Relaxed point defects in ThTiO4 (I41/amd)

Each is one defect in a periodic cell, named by the atoms that it adds and removes. Nearby atoms may have rearranged, and its site needn't be the most stable one. Unless it was free, the lattice is the bulk crystal's, which may come from another functional.

O in place of one Th atom (O33Th7Ti8, charge -1, atomic moments summing to 0.9 μB), loosely relaxed in r2SCAN:
48
Lattice="0 7.3195 -6.6779 7.3195 0 -6.6779 -7.3195 0 -6.6779" pbc="T T T"
O 1.283 5.394 -17.034
Ti -0.116 5.572 -15.89
O 3.521 6.841 -15.457
O -3.548 6.84 -15.319
O -0.052 7.08 -15.051
O -0.481 4.277 -14.467
Ti 3.594 5.485 -14.234
Th 0.058 1.808 -14.072
O -0.861 5.07 -13.233
O -2.118 5.16 -13.148
O -4.961 5.51 -12.954
O 2.373 5.468 -12.955
O 4.999 5.48 -13.044
O 0.131 3.024 -12.096
O 0.055 0.433 -12.024
O 3.719 3.146 -11.315
O -3.6 3.185 -11.315
Th 3.633 5.466 -11.049
Ti 0.069 1.828 -10.801
Th -3.705 5.471 -10.842
O 5.917 5.535 -10.484
O -1.516 5.474 -10.247
O 1.66 5.59 -9.723
O 1.444 1.936 -9.596
O 6.031 1.895 -9.554
O -1.319 2.004 -9.616
O -5.922 1.901 -9.535
Th -3.588 1.828 -9.176
Th 3.725 1.825 -9.173
Ti -0.105 5.513 -9.17
O -3.793 4.121 -8.765
O 3.684 4.127 -8.748
Ti 2.766 5.496 -8.077
O 0.058 4.203 -7.906
O -0.056 6.84 -7.908
Th 0.062 1.831 -7.422
O -4.942 1.733 -7.05
O -2.269 1.886 -7.075
O 2.385 1.885 -7.055
O 5.06 1.751 -7.04
Ti -3.592 1.786 -5.844
Ti 3.715 1.826 -5.831
Th -0.023 5.493 -5.813
O 0.063 0.63 -5.38
O 0.018 3.24 -5.361
O -3.548 0.445 -4.623
O 3.684 0.483 -4.592
Ti 0.06 1.878 -4.133

O in place of one Th atom (O33Th7Ti8, charge -3, atomic moments summing to 0.9 μB), loosely relaxed in r2SCAN:
48
Lattice="0 7.3195 -6.6779 7.3195 0 -6.6779 -7.3195 0 -6.6779" pbc="T T T"
Ti -0.014 5.492 -15.89
O -3.557 6.841 -15.434
O 3.532 6.857 -15.391
O -0.081 3.988 -14.933
O -0.085 6.997 -14.933
Ti -3.561 5.489 -14.243
Ti 3.655 5.49 -14.159
Th 0.027 1.891 -14.138
O -2.06 6.179 -13.058
O -2.071 4.803 -13.044
O -4.849 5.494 -12.996
O 5.056 5.488 -13.002
O 2.423 5.488 -12.928
O 0.076 3.041 -12.091
O 0.011 0.433 -12.028
O 3.7 3.145 -11.297
O -3.668 3.192 -11.29
Th 3.593 5.489 -10.903
Ti 0.023 1.827 -10.831
Th -3.656 5.488 -10.737
O -5.951 5.487 -10.45
O 5.977 5.492 -10.473
O -1.54 5.492 -10.127
O 1.515 5.488 -10.115
O 1.405 1.885 -9.616
O -1.367 1.965 -9.63
Th -3.635 1.826 -9.175
Th 3.685 1.83 -9.175
Ti 0.001 5.491 -9.183
O 3.762 4.137 -8.755
O -3.782 4.122 -8.712
O 0.037 4.146 -7.921
O 0.035 6.836 -7.922
Th 0.027 1.773 -7.46
O -4.965 1.773 -7.061
O 2.354 1.892 -7.061
O -2.308 1.835 -7.05
O 5.012 1.816 -7.05
Th 0.033 5.492 -5.872
Ti -3.643 1.806 -5.832
Ti 3.676 1.849 -5.833
O 0.08 0.622 -5.412
O 0.006 3.231 -5.353
O -3.664 0.464 -4.61
O 3.701 0.51 -4.619
Ti 0.025 1.839 -4.154
O -1.365 1.704 -2.954
O 1.405 1.778 -2.936

O in place of one Th atom (O33Th7Ti8, charge -5, atomic moments summing to 0.9 μB), loosely relaxed in r2SCAN:
48
Lattice="0 7.3195 -6.6779 7.3195 0 -6.6779 -7.3195 0 -6.6779" pbc="T T T"
O 1.296 5.495 -17.166
Ti -0.087 5.491 -15.957
O -3.595 6.874 -15.479
O 3.51 6.897 -15.482
O -0.075 7.043 -15.064
O -0.019 3.967 -14.997
Ti -3.789 5.413 -14.344
Ti 3.614 5.499 -14.288
Th -0.037 1.899 -14.217
O 4.965 5.536 -13.074
O -5.128 5.372 -13.039
O 2.374 5.467 -13.039
O -2.59 5.6 -13.021
O -0.008 3.04 -12.151
O -0.011 0.425 -12.11
O -3.668 3.176 -11.371
O 3.617 3.188 -11.353
Th -3.626 5.503 -10.999
Th 3.439 5.523 -10.955
Ti -0.027 1.795 -10.912
O 1.201 6.263 -10.557
O 5.88 5.504 -10.529
O -1.535 5.453 -10.113
O -1.419 1.924 -9.716
O 1.346 1.901 -9.699
Th -3.689 1.827 -9.25
Ti 0.058 5.505 -9.253
Th 3.639 1.871 -9.235
O 1.992 4.844 -9.235
O -3.798 4.1 -8.798
O 4.182 3.986 -8.621
O -0.025 6.833 -7.986
O -0.186 4.121 -7.932
Th -0.045 1.806 -7.551
O 4.986 1.688 -7.094
O -5.033 1.787 -7.118
O -2.377 1.893 -7.125
O 2.304 1.921 -7.127
Ti 3.642 1.84 -5.907
Ti -3.702 1.853 -5.899
Th -0.079 5.452 -5.921
O -0.055 0.609 -5.582
O -0.063 3.189 -5.352
O -3.726 0.521 -4.687
O 3.639 0.511 -4.692
Ti -0.019 1.751 -4.241
O -1.4 1.655 -3.033
O 1.358 1.787 -3.011

O in place of one Ti atom (O33Th8Ti7, charge +2, atomic moments summing to 1.7 μB), loosely relaxed in r2SCAN:
48
Lattice="0 7.3195 -6.6779 7.3195 0 -6.6779 -7.3195 0 -6.6779" pbc="T T T"
O -1.335 5.494 -17.08
O 1.322 5.454 -17.086
Ti -0.002 5.468 -15.837
O -3.678 6.824 -15.425
O 3.685 6.822 -15.433
O 0.011 6.804 -14.603
O -0.01 4.143 -14.548
Th -0.018 1.825 -14.347
Ti -3.663 5.479 -14.195
Ti 3.656 5.486 -14.194
O -5.018 5.505 -12.968
O -2.308 5.467 -12.968
O 2.304 5.505 -12.962
O 5.009 5.469 -12.961
Th 0.002 5.55 -12.503
O 0.077 0.726 -11.998
O 0.138 2.941 -12.018
O -3.684 3.161 -11.325
O 3.629 3.157 -11.327
O 0.004 1.841 -11.24
Th -3.663 5.48 -10.851
Th 3.656 5.482 -10.857
O -1.328 5.486 -10.409
O 1.331 5.502 -10.399
O 1.337 1.842 -9.511
O -1.408 1.796 -9.43
Th -3.754 1.827 -9.229
Th 3.694 1.816 -9.226
Ti -0.003 5.501 -9.159
O -3.692 4.144 -8.746
O 3.668 4.138 -8.75
O 0.005 4.165 -7.924
O -0.017 6.825 -7.87
Th -0.003 1.825 -7.525
O 2.335 1.821 -7.151
O -5.047 1.812 -7.119
O -2.351 1.821 -7.132
O 5.039 1.823 -7.082
Ti -3.694 1.822 -5.892
Ti 3.664 1.823 -5.885
Th -0.008 5.423 -5.826
O -0.017 0.479 -5.438
O -0.024 3.177 -5.44
O -3.673 0.485 -4.649
O 3.65 0.489 -4.644
Ti -0.034 1.828 -4.242
O -1.355 1.831 -3
O 1.287 1.826 -3.005

O in place of one Ti atom (O33Th8Ti7, charge -2), loosely relaxed in r2SCAN:
48
Lattice="0 7.3195 -6.6779 7.3195 0 -6.6779 -7.3195 0 -6.6779" pbc="T T T"
O -1.379 5.503 -17.115
O 1.342 5.609 -17.117
Ti -0.019 5.649 -15.901
O -3.707 6.799 -15.39
O 3.646 6.788 -15.42
O 0.003 4.211 -14.875
O 0.04 6.857 -14.532
Ti -3.688 5.454 -14.18
Ti 3.651 5.457 -14.192
Th 0.046 1.983 -14.093
O -5.023 5.455 -12.951
O -2.348 5.452 -12.962
O 2.339 5.489 -12.95
O 4.995 5.468 -12.98
Th 0.006 5.494 -12.519
O 0.148 3.367 -12.419
O -0.393 0.523 -11.905
O 3.736 3.163 -11.34
O -3.546 3.157 -11.233
O -1.073 1.575 -11.091
Th -3.662 5.474 -10.846
Th 3.643 5.459 -10.848
O 1.346 5.543 -10.364
O -1.363 5.554 -10.369
O -1.326 1.193 -9.713
O -5.916 1.874 -9.601
O 1.505 1.859 -9.346
Th -3.66 1.77 -9.173
Th 3.653 1.813 -9.173
Ti -0.006 5.574 -9.153
O 3.658 4.142 -8.75
O -3.67 4.109 -8.73
O -0.058 4.208 -7.974
O 0.045 6.881 -7.866
Th 0.18 1.852 -7.621
O -2.247 1.827 -7.166
O 5.061 1.82 -7.137
O -4.91 1.745 -7.048
O 2.425 1.853 -6.863
Ti -3.541 1.802 -5.863
Ti 3.844 1.8 -5.776
Th -0.04 5.545 -5.82
O 0.048 0.551 -5.361
O 0.04 3.271 -5.405
O -3.567 0.446 -4.651
O 3.63 0.435 -4.582
Ti 0.056 1.909 -4.175
O -1.303 1.863 -2.991

O in place of one Ti atom (O33Th8Ti7, charge -4), loosely relaxed in r2SCAN:
48
Lattice="0 7.3195 -6.6779 7.3195 0 -6.6779 -7.3195 0 -6.6779" pbc="T T T"
O 1.38 5.526 -17.106
Ti -0.006 5.563 -15.928
O -3.646 6.819 -15.414
O 3.654 6.819 -15.422
O 0.007 4.179 -14.825
O -0.058 6.859 -14.65
Ti -3.649 5.483 -14.202
Ti 3.664 5.497 -14.196
Th 0.078 1.831 -13.979
O -4.97 5.477 -12.98
O -2.321 5.477 -12.986
O 2.327 5.455 -12.992
O 4.997 5.518 -12.978
Th 0.007 5.43 -12.569
O 0.208 0.326 -12.378
O 0.04 3.328 -12.351
O -3.7 3.232 -11.273
O 3.73 3.202 -11.306
Th -3.656 5.491 -10.858
Th 3.656 5.488 -10.861
O -1.798 1.354 -10.469
O -1.365 5.495 -10.455
O 5.957 5.496 -10.46
O 1.375 5.416 -10.423
O -5.906 1.854 -9.592
O -1.338 2.39 -9.507
O 1.536 1.769 -9.332
Th -3.58 1.834 -9.172
Ti -0.006 5.407 -9.243
Th 3.664 1.825 -9.136
O -3.652 4.168 -8.726
O 3.691 4.157 -8.747
O -0.007 6.815 -8.171
O 0.028 4.158 -7.913
Th 0.183 1.846 -7.609
O 5.062 1.738 -7.076
O -4.877 1.852 -7.054
O -2.215 1.778 -6.999
O 2.458 1.92 -6.875
Th 0.024 5.559 -5.892
Ti -3.57 1.823 -5.812
Ti 3.831 1.805 -5.716
O 0.098 0.472 -5.38
O 0.08 3.191 -5.372
O 3.401 0.382 -4.673
O -3.598 0.454 -4.62
Ti 0.076 1.829 -4.157
O -1.333 1.837 -3.023

O in place of one Ti atom (O33Th8Ti7, charge +1, atomic moments summing to 0.8 μB), loosely relaxed in r2SCAN:
48
Lattice="0 7.3195 -6.6779 7.3195 0 -6.6779 -7.3195 0 -6.6779" pbc="T T T"
O -1.334 5.489 -17.09
O 1.321 5.466 -17.09
Ti -0.006 5.472 -15.845
O -3.701 6.817 -15.425
O 3.687 6.824 -15.425
O -0.013 4.14 -14.559
O -0.001 6.791 -14.601
Th -0.012 1.823 -14.365
Ti -3.666 5.483 -14.189
Ti 3.654 5.487 -14.188
O -5.019 5.487 -12.957
O -2.311 5.483 -12.957
O 2.3 5.492 -12.958
O 5.009 5.481 -12.957
Th -0.004 5.556 -12.51
O 0.077 0.717 -12.008
O 0.144 2.94 -12.024
O -3.673 3.161 -11.321
O 3.637 3.161 -11.323
O 0.012 1.835 -11.239
Th 3.652 5.484 -10.851
Th -3.666 5.483 -10.846
O -1.332 5.473 -10.414
O 1.323 5.502 -10.409
O 1.35 1.814 -9.503
O -1.42 1.835 -9.426
Th -3.725 1.824 -9.22
Th 3.665 1.823 -9.227
Ti -0.006 5.493 -9.167
O -3.703 4.149 -8.742
O 3.688 4.144 -8.746
O 0.012 4.175 -7.921
O -0.02 6.827 -7.882
Th -0.004 1.824 -7.568
O -5.048 1.814 -7.115
O -2.346 1.819 -7.114
O 2.335 1.824 -7.13
O 5.049 1.826 -7.076
Ti -3.693 1.823 -5.882
Ti 3.67 1.825 -5.879
Th -0.006 5.414 -5.834
O -0.017 0.477 -5.44
O -0.021 3.174 -5.442
O -3.675 0.486 -4.644
O 3.651 0.489 -4.641
Ti -0.034 1.826 -4.244
O -1.362 1.828 -3.005
O 1.298 1.827 -3.015

O in place of one Ti atom (O33Th8Ti7, charge -1, atomic moments summing to 0.9 μB), loosely relaxed in r2SCAN:
48
Lattice="0 7.3195 -6.6779 7.3195 0 -6.6779 -7.3195 0 -6.6779" pbc="T T T"
O -1.361 5.537 -17.135
O 1.344 5.588 -17.142
Ti -0.005 5.644 -15.912
O -3.67 6.818 -15.396
O 3.621 6.801 -15.427
O 0.018 4.211 -14.864
O 0.013 6.853 -14.548
Ti -3.671 5.465 -14.181
Ti 3.653 5.478 -14.187
Th 0.024 1.997 -14.146
O -5.018 5.429 -12.96
O -2.34 5.456 -12.954
O 5.009 5.501 -12.977
O 2.341 5.501 -12.942
Th 0.006 5.467 -12.517
O 0.077 3.325 -12.411
O -0.224 0.624 -11.76
O 3.734 3.166 -11.344
O -3.499 3.152 -11.213
O -1.01 1.503 -11.086
Th -3.653 5.481 -10.848
Th 3.646 5.471 -10.849
O -1.355 5.567 -10.362
O 1.349 5.554 -10.357
O -1.234 1.177 -9.796
O -5.942 1.869 -9.618
O 1.461 1.84 -9.344
Th -3.714 1.796 -9.158
Th 3.616 1.821 -9.177
Ti -0.002 5.589 -9.146
O 3.685 4.151 -8.752
O -3.691 4.123 -8.721
O -0.057 4.205 -7.969
O 0.042 6.873 -7.819
Th 0.172 1.84 -7.582
O -2.267 1.839 -7.206
O -4.932 1.763 -7.059
O 5.054 1.756 -7.092
O 2.385 1.902 -6.886
Ti -3.549 1.815 -5.877
Ti 3.792 1.821 -5.79
Th -0.019 5.457 -5.847
O 0.029 0.527 -5.366
O 0.011 3.226 -5.417
O -3.579 0.466 -4.659
O 3.667 0.463 -4.582
Ti 0.014 1.871 -4.174
O -1.331 1.85 -2.977

O in place of one Ti atom (O33Th8Ti7, charge -3, atomic moments summing to 0.9 μB), loosely relaxed in r2SCAN:
48
Lattice="0 7.3195 -6.6779 7.3195 0 -6.6779 -7.3195 0 -6.6779" pbc="T T T"
O -1.348 5.53 -17.099
Ti 0.039 5.544 -15.908
O 3.681 6.815 -15.452
O -3.682 6.834 -15.437
O 0.041 4.146 -14.82
O 0.062 6.809 -14.6
Ti -3.641 5.494 -14.222
Ti 3.678 5.487 -14.223
Th 0.007 1.828 -13.979
O -4.953 5.482 -12.986
O -2.311 5.496 -13.003
O 2.363 5.506 -12.989
O 5.011 5.475 -13.006
Th 0.024 5.417 -12.559
O -0.029 0.359 -12.322
O -0.018 3.3 -12.322
O 3.716 3.188 -11.352
O -3.628 3.188 -11.287
Th -3.628 5.496 -10.88
Th 3.69 5.481 -10.885
O 1.403 5.448 -10.445
O -5.919 5.516 -10.445
O -1.345 5.453 -10.419
O -1.35 1.148 -9.697
O -1.343 2.515 -9.649
O 1.484 1.82 -9.352
Th -3.73 1.83 -9.192
Th 3.625 1.829 -9.201
Ti 0.044 5.432 -9.229
O -3.686 4.145 -8.755
O 3.683 4.165 -8.773
O 0.056 6.83 -8.141
O 0.071 4.168 -7.923
Th 0.148 1.827 -7.597
O -4.918 1.83 -7.089
O -2.273 1.819 -7.141
O 4.987 1.823 -7.125
O 2.348 1.849 -6.893
Ti -3.572 1.827 -5.877
Th 0.023 5.562 -5.883
Ti 3.747 1.829 -5.813
O 0.018 0.475 -5.383
O 0.004 3.184 -5.385
O -3.606 0.468 -4.673
O 3.668 0.466 -4.616
Ti -0.004 1.83 -4.172
O -1.379 1.827 -3.006
O 1.385 1.833 -2.974

Th in place of one O atom (O31Th9Ti8, charge +2), loosely relaxed in r2SCAN:
48
Lattice="0 7.3195 -6.6779 7.3195 0 -6.6779 -7.3195 0 -6.6779" pbc="T T T"
O -1.358 5.751 -17.233
Ti -0.038 5.625 -15.947
O -3.595 6.794 -15.407
O 3.663 6.796 -15.309
O -0.148 4.263 -14.781
O 0.074 6.868 -14.643
Th 0.111 2.061 -14.331
Ti -3.541 5.466 -14.182
Ti 3.603 5.402 -14.149
O -4.889 5.425 -12.961
O 5.006 5.456 -12.962
O 2.291 5.389 -12.88
O -2.265 5.483 -12.902
Th -0.008 5.544 -12.538
O 0.157 3.265 -12.302
O 3.671 3.126 -11.296
O -3.69 3.24 -11.164
Ti 0.185 2.193 -10.832
Th 3.475 5.372 -10.753
Th -3.618 5.505 -10.789
O -5.967 5.399 -10.422
O -1.349 5.531 -10.326
O 1.262 5.657 -10.272
O -1.37 1.589 -10.061
O 1.436 1.86 -9.59
Th -3.654 1.803 -9.172
Th 3.701 1.789 -9.153
Ti -0.087 5.668 -9.061
O -3.666 4.096 -8.692
O 3.703 4.125 -8.734
O 0.035 4.19 -7.992
Th 0.028 1.786 -7.569
O -0.187 6.916 -7.601
O 2.25 1.834 -7.168
O -4.946 1.792 -7.088
O -2.28 1.81 -7.139
O 5.014 1.985 -7.047
Ti -3.601 1.788 -5.854
Th 0.254 5.202 -5.861
Ti 3.466 2.022 -5.819
Th 5.57 0.272 -5.51
O 0.006 0.465 -5.463
O 0.027 3.058 -5.454
O -3.598 0.466 -4.608
O 3.432 0.472 -4.606
Ti 0.018 1.738 -4.199
O -1.298 1.751 -2.969
O 1.364 1.807 -2.98

Th in place of one O atom (O31Th9Ti8, charge +4), loosely relaxed in r2SCAN:
48
Lattice="0 7.3195 -6.6779 7.3195 0 -6.6779 -7.3195 0 -6.6779" pbc="T T T"
O -1.261 5.764 -17.187
Ti 0.098 5.593 -15.941
O -3.551 6.789 -15.532
O 3.645 6.797 -15.336
O -0.061 4.226 -14.806
O 0.173 6.855 -14.653
Th 0.094 2.034 -14.316
Ti -3.456 5.5 -14.236
Ti 3.695 5.428 -14.148
O -4.82 5.436 -13.036
O 2.372 5.375 -12.89
O -2.204 5.5 -12.935
O 5.07 5.534 -12.907
Th 0.056 5.563 -12.562
O 0.204 3.289 -12.34
Th -1.653 0.209 -11.903
O 3.611 3.075 -11.276
O -3.876 3.259 -11.2
Ti 0.13 2.412 -10.756
Th 3.476 5.263 -10.765
Th -3.556 5.522 -10.813
O -5.903 5.422 -10.506
O -1.29 5.516 -10.348
O 1.307 5.637 -10.287
O -1.438 1.702 -10.007
O 1.368 1.805 -9.607
Th 3.623 1.75 -9.18
Th -3.738 1.839 -9.158
Ti -0.047 5.679 -9.072
O -3.578 4.109 -8.69
O 3.798 4.099 -8.733
O 0.02 4.169 -8.04
Th -0.097 1.749 -7.571
O -0.107 6.883 -7.554
O 2.147 2.095 -7.162
O -5.008 1.745 -7.118
O -2.372 1.765 -7.138
O 4.916 1.771 -6.773
Ti -3.683 1.755 -5.86
Th 0.365 5.103 -5.929
Ti 3.331 2.077 -5.845
O -0.019 0.483 -5.463
O -0.137 3.046 -5.452
O 3.505 0.567 -4.759
O -3.633 0.459 -4.603
Ti -0.103 1.736 -4.179
O 1.282 1.798 -3.004
O -1.369 1.715 -2.874

Th in place of one O atom (O31Th9Ti8, charge +6), loosely relaxed in r2SCAN:
48
Lattice="0 7.3195 -6.6779 7.3195 0 -6.6779 -7.3195 0 -6.6779" pbc="T T T"
O -1.285 5.922 -17.158
Ti 0.065 5.473 -15.973
O -3.778 6.806 -15.525
O 3.674 6.856 -15.419
O -0.057 4.134 -14.737
O 0.198 6.744 -14.715
Th 0.06 1.921 -14.432
Ti -3.555 5.514 -14.248
Ti 3.768 5.576 -14.14
O -4.929 5.364 -13.057
O -2.242 5.573 -12.965
O 2.395 5.512 -12.907
O 5.14 5.803 -12.865
Th 0.028 5.409 -12.679
O -0.045 2.794 -12.047
Th -1.297 0.636 -11.619
O 3.719 3.136 -11.305
O -3.875 3.228 -11.248
Th 3.581 5.359 -10.818
Th -3.611 5.527 -10.845
O -5.991 5.397 -10.582
O 1.214 4.962 -10.428
O -1.261 5.359 -10.383
Ti 0.169 3.187 -10.277
O -1.328 1.995 -9.786
O 1.272 1.981 -9.655
Th 3.611 1.8 -9.225
Ti -0.005 5.707 -9.153
Th -3.741 1.935 -9.11
O 3.845 4.129 -8.767
O -3.558 4.206 -8.663
O -0.052 4.122 -8.246
O 0.03 6.844 -7.642
Th -0.113 1.607 -7.54
O 2.183 1.913 -7.167
O -2.395 1.685 -7.115
O -5.066 1.893 -7.12
O 5.002 1.734 -6.729
Th 0.221 5.056 -6
Ti -3.727 1.794 -5.856
Ti 3.39 1.975 -5.847
O -0.155 2.945 -5.542
O 0.015 0.3 -5.435
O -3.815 0.488 -4.611
O 3.831 0.589 -4.613
Ti -0.109 1.651 -4.25
O 1.273 1.718 -3.072
O -1.366 1.64 -2.934

Th in place of one O atom (O31Th9Ti8, charge -2), loosely relaxed in r2SCAN:
48
Lattice="0 7.3195 -6.6779 7.3195 0 -6.6779 -7.3195 0 -6.6779" pbc="T T T"
Ti 0.019 5.655 -15.979
O -3.541 6.802 -15.363
O 3.705 6.799 -15.447
O -0.157 4.301 -14.716
O 0.079 6.881 -14.588
Th 0.009 2.039 -14.278
Ti -3.543 5.446 -14.184
Ti 3.702 5.498 -14.151
O -4.899 5.479 -12.981
O 5.133 5.458 -13.034
O -2.256 5.441 -12.916
O 2.351 5.426 -12.916
Th 0.025 5.52 -12.566
O 0.205 3.268 -12.234
Th -1.751 0.366 -11.879
O 3.629 3.138 -11.304
O -3.671 3.216 -11.195
Ti 0.23 1.871 -10.968
Th 3.523 5.414 -10.795
Th -3.609 5.468 -10.819
O 5.926 5.561 -10.494
O -5.921 5.289 -10.441
O -1.34 5.505 -10.398
O 1.3 5.557 -10.361
O -1.356 1.79 -9.809
O 1.465 1.699 -9.592
O -6.022 1.99 -9.61
Th -3.674 1.841 -9.171
Th 3.668 1.78 -9.12
Ti -0.039 5.589 -9.146
O -3.601 4.15 -8.688
O 3.644 4.119 -8.744
O 0.098 4.181 -7.996
O -0.049 6.923 -7.881
Th 0.006 1.822 -7.65
O 2.22 1.744 -7.218
O -4.977 1.822 -7.102
O -2.297 1.826 -7.074
O 4.955 1.896 -7.005
Ti -3.647 1.798 -5.85
Th 0.189 5.37 -5.876
Ti 3.357 1.868 -5.755
O 0.031 3.145 -5.478
O 0.007 0.489 -5.411
O -3.585 0.448 -4.648
O 3.133 0.517 -4.399
Ti 0.007 1.839 -4.214
O -1.352 1.85 -3.005

Th in place of one O atom (O31Th9Ti8, charge +3, atomic moments summing to 0.8 μB), loosely relaxed in r2SCAN:
48
Lattice="0 7.3195 -6.6779 7.3195 0 -6.6779 -7.3195 0 -6.6779" pbc="T T T"
O -1.332 5.819 -17.243
Ti -0.012 5.627 -15.949
O -3.597 6.784 -15.439
O 3.645 6.793 -15.306
O -0.141 4.253 -14.804
O 0.11 6.859 -14.643
Th 0.133 2.059 -14.342
Ti -3.524 5.474 -14.189
Ti 3.614 5.405 -14.141
O -4.879 5.421 -12.974
O 2.304 5.374 -12.869
O -2.257 5.489 -12.905
O 5.013 5.491 -12.934
Th -0.003 5.547 -12.544
O 0.149 3.262 -12.327
O 3.663 3.108 -11.286
O -3.748 3.251 -11.158
Ti 0.178 2.251 -10.816
Th -3.605 5.516 -10.784
Th 3.457 5.317 -10.743
O -5.961 5.402 -10.445
O -1.337 5.532 -10.327
O 1.268 5.643 -10.277
O -1.385 1.623 -10.057
O 1.425 1.84 -9.596
Th -3.664 1.81 -9.16
Th 3.688 1.77 -9.159
Ti -0.082 5.674 -9.063
O -3.645 4.098 -8.681
O 3.738 4.114 -8.727
O 0.022 4.192 -7.998
Th -0.005 1.773 -7.578
O -0.162 6.91 -7.584
O 2.217 1.921 -7.175
O -4.954 1.78 -7.096
O -2.297 1.795 -7.137
O 4.992 1.905 -6.978
Ti -3.614 1.775 -5.853
Th 0.288 5.168 -5.879
Ti 3.411 2.065 -5.826
Th 5.593 0.266 -5.456
O -0.004 0.468 -5.467
O 0.01 3.055 -5.459
O 3.487 0.485 -4.658
O -3.6 0.464 -4.602
Ti -0.004 1.734 -4.199
O 1.354 1.787 -2.993
O -1.301 1.749 -2.944

Th in place of one O atom (O31Th9Ti8, charge +1, atomic moments summing to 0.8 μB), loosely relaxed in r2SCAN:
48
Lattice="0 7.3195 -6.6779 7.3195 0 -6.6779 -7.3195 0 -6.6779" pbc="T T T"
O -1.349 5.719 -17.194
Ti -0.004 5.601 -15.941
O -3.602 6.802 -15.405
O 3.644 6.796 -15.344
O -0.123 4.239 -14.786
O 0.075 6.849 -14.633
Th 0.093 2.013 -14.33
Ti -3.549 5.469 -14.188
Ti 3.654 5.436 -14.145
O -4.897 5.428 -12.971
O 2.315 5.384 -12.908
O -2.266 5.487 -12.919
O 5.03 5.538 -12.935
Th -0.002 5.533 -12.551
O 0.059 3.269 -12.319
Th -1.718 0.358 -12
O 3.621 3.135 -11.291
O -3.69 3.244 -11.171
Ti 0.275 2.108 -10.899
Th 3.495 5.394 -10.769
Th -3.616 5.51 -10.801
O -5.949 5.365 -10.434
O -1.348 5.536 -10.36
O 1.274 5.61 -10.32
O -1.371 1.633 -9.924
O 1.455 1.751 -9.549
Th -3.647 1.826 -9.159
Th 3.689 1.786 -9.133
Ti -0.072 5.632 -9.101
O -3.591 4.122 -8.684
O 3.696 4.129 -8.74
O 0.027 4.178 -8.004
O -0.15 6.892 -7.7
Th 0.005 1.788 -7.612
O 2.232 1.837 -7.153
O -4.953 1.827 -7.124
O -2.302 1.816 -7.092
O 4.994 1.927 -7.028
Th 0.23 5.252 -5.878
Ti -3.647 1.794 -5.843
Ti 3.449 2 -5.801
O 0.002 0.469 -5.462
O 0.018 3.092 -5.468
O -3.584 0.465 -4.61
O 3.378 0.485 -4.574
Ti 0.006 1.765 -4.218
O -1.314 1.777 -2.984
O 1.353 1.831 -2.998

Th in place of one O atom (O31Th9Ti8, charge +5, atomic moments summing to 0.9 μB), loosely relaxed in r2SCAN:
48
Lattice="0 7.3195 -6.6779 7.3195 0 -6.6779 -7.3195 0 -6.6779" pbc="T T T"
O -1.223 5.976 -17.201
Ti 0.099 5.51 -15.984
O -3.755 6.785 -15.51
O 3.737 6.826 -15.45
O -0.049 4.154 -14.776
O 0.213 6.785 -14.732
Th -0.014 1.938 -14.441
Ti -3.547 5.475 -14.253
Ti 3.776 5.532 -14.176
O -4.915 5.328 -13.062
O -2.229 5.548 -12.975
O 2.411 5.518 -12.938
O 5.134 5.631 -12.911
Th 0.057 5.392 -12.678
O -0.139 2.892 -12.064
Th -1.168 0.807 -11.471
O 3.689 3.118 -11.316
O -3.859 3.168 -11.273
Th 3.653 5.375 -10.86
Th -3.584 5.481 -10.874
O -5.947 5.412 -10.573
O 1.299 5.107 -10.44
O -1.216 5.253 -10.402
Ti 0.098 3.375 -10.181
O -1.414 2.043 -9.698
O 1.213 2.036 -9.654
Th 3.522 1.781 -9.247
Ti 0.048 5.743 -9.164
Th -3.794 1.886 -9.105
O 3.876 4.103 -8.786
O -3.601 4.167 -8.707
O -0.012 4.149 -8.172
O 0.038 6.881 -7.606
Th -0.12 1.651 -7.54
O 2.201 1.823 -7.152
O -2.429 1.671 -7.099
O -5.119 1.883 -7.111
O 5.033 1.691 -6.717
Th 0.185 5.105 -5.999
Ti -3.768 1.776 -5.859
Ti 3.428 1.881 -5.841
O -0.154 2.969 -5.523
O -0.039 0.301 -5.433
O -3.866 0.457 -4.625
O 3.911 0.543 -4.586
Ti -0.147 1.654 -4.255
O 1.233 1.671 -3.072
O -1.421 1.641 -2.953

Ti in place of one O atom (O31Th8Ti9, charge +2), loosely relaxed in r2SCAN:
48
Lattice="0 7.3195 -6.6779 7.3195 0 -6.6779 -7.3195 0 -6.6779" pbc="T T T"
O -1.356 5.86 -17.3
O 1.313 5.456 -17.081
Ti -0.089 5.644 -15.933
O -3.612 6.777 -15.386
O 3.55 6.788 -15.391
O -0.154 4.252 -14.77
O 0.03 6.884 -14.63
Th 0.081 2.004 -14.302
Ti -3.586 5.441 -14.164
Ti 3.567 5.45 -14.183
O 4.98 5.7 -13.008
O -4.929 5.446 -12.935
O 2.287 5.404 -12.885
O -2.286 5.454 -12.906
Th -0.017 5.519 -12.518
O 0.076 3.199 -12.211
O 3.702 3.135 -11.295
O -3.651 3.158 -11.219
Ti 0.031 1.977 -10.868
Th 3.549 5.392 -10.757
Th -3.639 5.458 -10.809
O -1.349 5.554 -10.335
O 1.295 5.631 -10.297
O 1.382 1.769 -9.69
O -1.334 1.861 -9.708
Th -3.627 1.794 -9.152
Th 3.665 1.768 -9.205
Ti -0.057 5.657 -9.081
O -3.664 4.1 -8.687
O 3.74 4.091 -8.717
O 0.035 4.219 -7.971
O -0.149 6.923 -7.657
Th 0.023 1.841 -7.567
O 2.322 1.829 -7.159
O -4.975 1.777 -7.071
O -2.291 1.803 -7.086
O 5.116 1.692 -6.965
Ti -3.623 1.784 -5.842
Ti 3.583 1.879 -5.83
Th 0.168 5.337 -5.842
Ti 5.448 0.186 -5.685
O 0.031 0.481 -5.447
O -0.003 3.129 -5.437
O 3.748 0.396 -4.614
O -3.619 0.451 -4.606
Ti 0.005 1.783 -4.207
O -1.313 1.787 -2.955
O 1.37 1.788 -3.001
